Relaxed structures: F-43m CdS(110) on Fm-3m Rb2O(111)

4 cells of CdS(110) on 5 of Rb2O(111), with [1-10] along [1-21]; the film is strained by +1.1% and −0.9% in the plane and −0.3% along its normal. The learned potential PET-MAD placed the film on the substrate, for up to three pairs of terminations. DFT then relaxed up to 6 Å on each side of the interface, with the rest of the substrate held and the rest of the film rigid, and the same atoms of each slab alone.

The strained slab of F-43m CdS(110) alone (44 Cd and 44 S atoms), relaxed in r2SCAN+rVV10:
88
Lattice="0 8.2129 0 -11.8543 -4.1064 0 0 0 34.56" pbc="T T F"
S -10.106 -1.409 6.822
S -4.179 -1.409 6.822
S -10.106 2.698 6.822
S -4.179 2.698 6.822
Cd -11.278 -3.461 7.483
Cd -11.278 0.645 7.483
Cd -5.351 0.645 7.483
Cd -5.351 4.752 7.483
Cd -8.724 -1.412 8.909
Cd -8.724 2.695 8.909
Cd -2.797 2.695 8.909
Cd -2.797 6.801 8.909
S -7.245 0.642 9.086
S -1.317 0.642 9.086
S -7.245 4.748 9.086
S -1.317 4.748 9.086
Cd -11.668 -3.478 11.143
S -10.182 -1.424 11.051
S -4.255 -1.424 11.051
Cd -11.668 0.628 11.143
Cd -5.741 0.628 11.143
S -10.182 2.682 11.051
S -4.255 2.682 11.051
Cd -5.741 4.734 11.143
Cd -8.754 -1.439 13.148
S -7.263 0.615 13.147
S -1.335 0.615 13.147
Cd -8.754 2.668 13.148
Cd -2.827 2.668 13.148
S -7.263 4.721 13.147
S -1.335 4.721 13.147
Cd -2.827 6.774 13.148
Cd -11.717 -3.492 15.214
S -10.226 -1.438 15.213
S -4.299 -1.438 15.213
Cd -11.717 0.614 15.214
Cd -5.79 0.614 15.214
S -10.226 2.668 15.213
S -4.299 2.668 15.213
Cd -5.79 4.721 15.214
Cd -8.754 -1.439 17.281
S -7.263 0.615 17.279
S -1.335 0.615 17.279
Cd -8.754 2.668 17.281
Cd -2.827 2.668 17.281
S -7.263 4.721 17.279
S -1.335 4.721 17.279
Cd -2.827 6.774 17.281
Cd -11.717 -3.492 19.347
S -10.226 -1.438 19.346
S -4.299 -1.438 19.346
Cd -11.717 0.614 19.347
Cd -5.79 0.614 19.347
S -10.226 2.668 19.346
S -4.299 2.668 19.346
Cd -5.79 4.721 19.347
Cd -8.754 -1.439 21.413
S -7.263 0.615 21.412
S -1.335 0.615 21.412
Cd -8.754 2.668 21.413
Cd -2.827 2.668 21.413
S -7.263 4.721 21.412
S -1.335 4.721 21.412
Cd -2.827 6.774 21.413
Cd -11.669 -3.479 23.416
Cd -11.669 0.628 23.416
Cd -5.742 0.628 23.416
Cd -5.742 4.734 23.416
S -10.182 -1.424 23.51
S -4.255 -1.424 23.51
S -10.182 2.682 23.51
S -4.255 2.682 23.51
S -7.245 0.641 25.473
S -1.318 0.641 25.473
S -7.245 4.748 25.473
S -1.318 4.748 25.473
Cd -8.724 -1.412 25.651
Cd -8.724 2.694 25.651
Cd -2.797 2.694 25.651
Cd -2.797 6.801 25.651
Cd -11.278 -3.461 27.077
Cd -11.278 0.645 27.077
Cd -5.351 0.645 27.077
Cd -5.351 4.752 27.077
S -10.107 -1.409 27.738
S -4.179 -1.409 27.738
S -10.107 2.698 27.738
S -4.179 2.698 27.738
